Relaxed structures: P-6m2 MoC(10-10) on Pm-3n Nb3Au(110)

9 cells of MoC(10-10) on 2 of Nb3Au(110), with [1-219] along [1-11]; the film is strained by +3.3% and +0.4% in the plane and −1.1% along its normal. The learned potential PET-MAD placed the film on the substrate, for up to three pairs of terminations. DFT then relaxed up to 6 Å on each side of the interface, with the rest of the substrate held and the rest of the film rigid, and the same atoms of each slab alone.

The interface (16 Au, 45 C, 45 Mo and 48 Nb atoms), relaxed in r2SCAN+rVV10:
154
Lattice="5.2034 7.3587 0 -5.2034 7.3587 0 0 0 40.32" pbc="T T F"
Nb 0.01 2.635 7.406
Nb -2.594 8.391 7.407
Nb 2.609 8.391 7.407
Nb 0.01 9.994 7.406
Au -2.597 3.74 8.071
Au 2.607 3.74 8.071
Au 0.005 7.292 8.073
Au 0.005 14.651 8.073
Nb 0.004 4.543 8.982
Nb -2.599 6.494 8.98
Nb 2.604 6.494 8.98
Nb 0.004 11.902 8.982
Nb -1.295 1.84 9.921
Nb -3.898 9.198 9.923
Nb -1.295 9.198 9.921
Nb 1.306 9.198 9.923
Nb -2.597 4.645 10.771
Nb 2.606 4.645 10.771
Nb 0.001 6.391 10.776
Nb 0.001 13.75 10.776
Au 0.004 3.677 11.734
Au -2.601 7.359 11.733
Au 2.602 7.359 11.733
Au 0.004 11.035 11.734
Nb 0 0.92 12.642
Nb 0 8.278 12.642
Nb -2.602 10.118 12.642
Nb 2.602 10.118 12.642
Nb -3.903 5.519 13.562
Nb -1.301 5.519 13.562
Nb 1.301 5.519 13.562
Nb 3.902 5.519 13.562
Nb 0 2.76 14.482
Nb -2.602 8.278 14.482
Nb 2.602 8.278 14.482
Nb 0 10.118 14.482
Au 0 0 15.402
Au -2.602 3.679 15.402
Au 2.602 3.679 15.402
Au 0 7.359 15.402
Nb 2.61 6.415 16.282
Nb -0.01 11.981 16.282
Nb -0.003 4.611 16.384
Nb -2.603 6.425 16.383
Nb 1.294 9.2 17.194
Nb 1.295 1.843 17.308
Nb -1.271 1.926 17.252
Nb -1.345 9.106 17.252
Nb 2.568 4.527 18.086
Nb 0.016 13.867 18.087
Nb -2.542 4.511 18.22
Nb -0.078 6.524 18.222
Au 2.596 7.503 18.915
Au -0.016 10.889 18.914
Au 0.052 3.574 19.202
Au -2.678 7.463 19.202
Nb -0.143 0.93 20.352
Nb -0.051 8.346 20.422
Nb 2.626 10.046 20.422
Nb -2.473 10.117 20.356
Nb 3.889 5.521 20.486
Nb 1.408 5.685 20.562
Nb 1.168 12.701 20.561
Nb -1.311 5.523 20.789
C 1.285 9.192 22
C -1.648 3.527 22.207
C 2.966 6.694 22.167
C -0.989 7.5 22.207
C -0.404 11.685 22.162
C 0.14 1.039 22.356
C 0.59 5.122 22.394
C -3.228 5.904 22.395
C -2.78 9.985 22.356
Mo 0.401 3.069 23.024
Mo 2.719 4.674 23.029
Mo 0.995 7.15 23.024
Mo -3.041 7.956 23.023
Mo 3.312 8.795 22.97
Mo -0.748 9.588 22.97
Mo 1.569 11.232 23.023
Mo -0.156 13.708 23.028
Mo -1.32 5.512 23.264
C -0.746 2.244 24.684
C 1.567 3.871 24.707
C 3.884 5.512 24.677
C -4.207 7.154 24.706
C 2.16 7.971 24.67
C -1.894 8.781 24.684
C 0.404 10.412 24.669
C -2.508 4.663 24.787
C -0.132 6.362 24.787
Mo 1.282 1.833 25.5
Mo -0.441 4.264 25.547
Mo 1.868 5.923 25.513
Mo -2.199 6.76 25.546
Mo 4.171 7.558 25.5
Mo 0.127 8.385 25.507
Mo 2.437 9.998 25.507
Mo -1.607 10.825 25.5
Mo 0.696 12.461 25.513
C 0.126 1.014 27.183
C -1.609 3.467 27.183
C 0.704 5.102 27.183
C -3.343 5.92 27.183
C 3.016 6.737 27.183
C -1.031 7.555 27.183
C 1.282 9.19 27.183
C -2.765 10.008 27.183
C -0.453 11.643 27.183
Mo 0.414 3.061 28.006
Mo 2.727 4.696 28.006
Mo -1.32 5.514 28.006
Mo 0.992 7.149 28.006
Mo -3.055 7.967 28.006
Mo 3.305 8.784 28.006
Mo -0.742 9.602 28.006
Mo 1.57 11.237 28.006
Mo -0.164 13.69 28.006
C -0.744 2.241 29.673
C 1.568 3.876 29.673
C -2.479 4.694 29.673
C 3.881 5.511 29.673
C -0.166 6.329 29.673
C -4.213 7.146 29.673
C 2.146 7.964 29.673
C -1.901 8.782 29.673
C 0.412 10.417 29.673
Mo 1.283 1.834 30.504
Mo -0.452 4.287 30.504
Mo 1.861 5.922 30.504
Mo -2.186 6.74 30.504
Mo 4.174 7.558 30.504
Mo 0.127 8.375 30.504
Mo 2.439 10.01 30.504
Mo -1.608 10.828 30.504
Mo 0.705 12.463 30.504
C 0.126 1.012 32.235
C -1.609 3.465 32.235
C 0.704 5.1 32.235
C -3.343 5.918 32.235
C 3.016 6.736 32.235
C -1.031 7.553 32.235
C 1.282 9.189 32.235
C -2.765 10.006 32.235
C -0.452 11.642 32.235
Mo 0.418 3.058 32.888
Mo 2.73 4.693 32.888
Mo -1.317 5.511 32.888
Mo 0.996 7.146 32.888
Mo -3.051 7.964 32.888
Mo 3.309 8.781 32.888
Mo -0.738 9.599 32.888
Mo 1.574 11.234 32.888
Mo -0.16 13.687 32.888

The strained slab of P-6m2 MoC(10-10) alone (45 C and 45 Mo atoms), relaxed in r2SCAN+rVV10:
90
Lattice="5.2034 7.3587 0 -5.2034 7.3587 0 0 0 24" pbc="T T F"
C 0.115 1.013 6.79
C -1.619 3.466 6.789
C 0.694 5.101 6.791
C -3.353 5.919 6.79
C 3.006 6.737 6.79
C -1.041 7.554 6.789
C 1.272 9.19 6.791
C -2.775 10.007 6.79
C -0.463 11.643 6.79
Mo 0.402 3.055 7.322
Mo 2.714 4.69 7.322
Mo -1.332 5.509 7.322
Mo 0.98 7.144 7.322
Mo -3.068 7.961 7.322
Mo 3.293 8.779 7.322
Mo -0.755 9.596 7.322
Mo 1.558 11.232 7.322
Mo -0.177 13.684 7.322
C -0.753 2.239 9.031
C 1.56 3.874 9.031
C -2.487 4.692 9.031
C 3.873 5.51 9.031
C -0.174 6.327 9.031
C -4.221 7.145 9.031
C 2.138 7.962 9.031
C -1.909 8.78 9.031
C 0.404 10.415 9.031
Mo 1.272 1.831 9.82
Mo -0.462 4.284 9.82
Mo 1.85 5.919 9.82
Mo -2.197 6.737 9.82
Mo 4.163 7.554 9.82
Mo 0.116 8.372 9.82
Mo 2.428 10.007 9.82
Mo -1.619 10.825 9.82
Mo 0.694 12.46 9.82
C 0.116 1.012 11.487
C -1.619 3.465 11.487
C 0.694 5.1 11.487
C -3.353 5.918 11.487
C 3.007 6.735 11.487
C -1.04 7.553 11.487
C 1.272 9.188 11.487
C -2.775 10.006 11.487
C -0.462 11.641 11.487
Mo 0.404 3.059 12.31
Mo 2.717 4.694 12.31
Mo -1.33 5.512 12.31
Mo 0.983 7.147 12.31
Mo -3.064 7.965 12.31
Mo 3.295 8.782 12.31
Mo -0.752 9.6 12.31
Mo 1.561 11.235 12.31
Mo -0.174 13.688 12.31
C -0.754 2.239 13.976
C 1.559 3.874 13.976
C -2.488 4.691 13.976
C 3.871 5.509 13.976
C -0.176 6.327 13.976
C -4.223 7.144 13.976
C 2.137 7.962 13.976
C -1.91 8.78 13.976
C 0.402 10.415 13.976
Mo 1.273 1.832 14.808
Mo -0.461 4.285 14.808
Mo 1.851 5.92 14.808
Mo -2.196 6.738 14.808
Mo 4.164 7.555 14.808
Mo 0.117 8.373 14.808
Mo 2.43 10.008 14.808
Mo -1.617 10.826 14.808
Mo 0.695 12.461 14.808
C 0.116 1.01 16.538
C -1.618 3.463 16.538
C 0.694 5.098 16.538
C -3.353 5.916 16.538
C 3.007 6.734 16.538
C -1.04 7.551 16.538
C 1.272 9.187 16.538
C -2.775 10.004 16.538
C -0.462 11.639 16.538
Mo 0.408 3.056 17.191
Mo 2.721 4.691 17.191
Mo -1.326 5.509 17.191
Mo 0.986 7.144 17.191
Mo -3.061 7.962 17.191
Mo 3.299 8.779 17.191
Mo -0.748 9.597 17.191
Mo 1.565 11.232 17.191
Mo -0.17 13.685 17.191

The interface (16 Au, 45 C, 45 Mo and 48 Nb atoms), relaxed in r2SCAN+rVV10:
154
Lattice="5.2034 7.3587 0 -5.2034 7.3587 0 0 0 40.32" pbc="T T F"
Au -0.003 7.283 7.162
Au -0.003 14.642 7.162
Nb 0.008 4.441 8.004
Nb -2.602 6.588 7.963
Nb 2.602 6.588 7.963
Nb 0.008 11.8 8.004
Nb -1.3 1.847 8.929
Nb 1.298 1.841 8.932
Nb -1.3 9.205 8.929
Nb 1.297 9.199 8.932
Nb -2.601 4.619 9.546
Nb 2.602 4.619 9.546
Nb -0.002 6.332 9.724
Nb -0.002 13.69 9.724
Au 0 3.682 10.721
Au -2.603 7.32 10.711
Au 2.601 7.32 10.711
Au 0 11.04 10.721
Nb -2.604 10.152 11.529
Nb 2.599 10.152 11.529
Nb -0.002 0.894 11.562
Nb -0.002 8.252 11.562
Nb -3.903 5.519 12.506
Nb -1.301 5.519 12.506
Nb 1.301 5.519 12.506
Nb 3.902 5.519 12.506
Nb 0 2.76 13.425
Nb -2.602 8.278 13.425
Nb 2.602 8.278 13.425
Nb 0 10.118 13.425
Au 0 0 14.345
Au -2.602 3.679 14.345
Au 2.602 3.679 14.345
Au 0 7.359 14.345
Nb 0 4.599 15.265
Nb -2.602 6.439 15.265
Nb 2.602 6.439 15.265
Nb 0 11.958 15.265
Nb 3.892 9.185 16.142
Nb -3.892 9.159 16.174
Nb -1.295 9.184 16.17
Nb 1.312 9.204 16.162
Nb -2.645 4.605 17.074
Nb 2.618 4.644 17.054
Nb -0.011 6.438 17.114
Nb 0.021 13.819 17.151
Au -0.04 3.788 17.991
Au 2.619 7.264 18.006
Au -2.584 7.199 18.126
Au -0.022 11.14 18.079
Nb -2.729 9.963 18.587
Nb 2.625 9.982 18.695
Nb 0.008 8.338 18.833
Nb -0.048 0.972 18.959
Nb 1.309 5.686 20.11
Nb 3.948 5.837 20.247
Nb -4.04 6.334 20.537
Nb -1.05 5.962 20.554
Nb -0.023 2.937 20.694
Nb 2.266 8.137 20.797
Nb -2.284 8.298 20.82
Nb 0.071 10.086 20.781
Au -2.7 3.91 20.922
Au -2.493 10.952 20.985
C 0.643 6.714 22.224
C -0.507 13.253 22.364
C -3.438 7.471 22.452
C -1.074 9.143 22.465
C -1.677 5.068 22.601
C 1.181 10.739 22.633
C 0.036 2.611 22.699
C 2.949 8.368 22.695
C 2.326 4.266 22.873
Mo 2.645 6.308 23.249
Mo -0.242 0.559 23.253
Mo 0.313 4.68 23.302
Mo -3.716 5.446 23.293
Mo -1.393 7.097 23.252
Mo 0.913 8.74 23.31
Mo -3.146 9.553 23.334
Mo -0.841 11.206 23.314
Mo -1.97 3.004 23.387
C 3.811 7.094 24.94
C -0.243 7.902 24.949
C 0.91 1.357 24.96
C -0.821 3.841 24.991
C 1.475 5.495 24.951
C -2.571 6.283 24.955
C 2.072 9.547 25.005
C -1.976 10.358 24.987
C 0.322 12.013 24.965
Mo -1.106 1.77 25.781
Mo 1.196 3.423 25.776
Mo -2.85 4.244 25.783
Mo 3.511 5.065 25.769
Mo -0.54 5.881 25.772
Mo -4.581 6.689 25.764
Mo 1.78 7.504 25.771
Mo -2.268 8.319 25.768
Mo 0.041 9.961 25.776
C 0.042 2.602 27.441
C 2.355 4.237 27.441
C -1.692 5.054 27.441
C 0.621 6.69 27.441
C -3.427 7.507 27.441
C 2.933 8.325 27.441
C -1.114 9.143 27.441
C 1.199 10.778 27.441
C -0.536 13.231 27.441
Mo -0.247 0.56 28.264
Mo -1.982 3.013 28.264
Mo 0.331 4.648 28.264
Mo -3.716 5.466 28.264
Mo 2.643 6.284 28.264
Mo -1.403 7.101 28.264
Mo 0.909 8.737 28.264
Mo -3.138 9.554 28.264
Mo -0.825 11.19 28.264
C 0.907 1.375 29.93
C -0.828 3.828 29.93
C 1.485 5.463 29.93
C -2.562 6.281 29.93
C 3.798 7.099 29.93
C -0.249 7.916 29.93
C 2.063 9.552 29.93
C -1.984 10.369 29.93
C 0.329 12.004 29.93
Mo -1.113 1.786 30.761
Mo 1.2 3.421 30.761
Mo -2.847 4.239 30.761
Mo 3.512 5.057 30.761
Mo -0.535 5.874 30.761
Mo -4.582 6.692 30.761
Mo 1.778 7.51 30.761
Mo -2.269 8.327 30.761
Mo 0.043 9.963 30.761
C 0.042 2.6 32.492
C 2.355 4.235 32.492
C -1.692 5.053 32.492
C 0.621 6.688 32.492
C -3.426 7.505 32.492
C 2.933 8.323 32.492
C -1.114 9.141 32.492
C 1.199 10.776 32.492
C -0.536 13.229 32.492
Mo -0.244 0.557 33.145
Mo -1.978 3.01 33.145
Mo 0.335 4.646 33.145
Mo -3.712 5.463 33.145
Mo 2.647 6.281 33.145
Mo -1.4 7.098 33.145
Mo 0.913 8.734 33.145
Mo -3.134 9.551 33.145
Mo -0.822 11.187 33.145
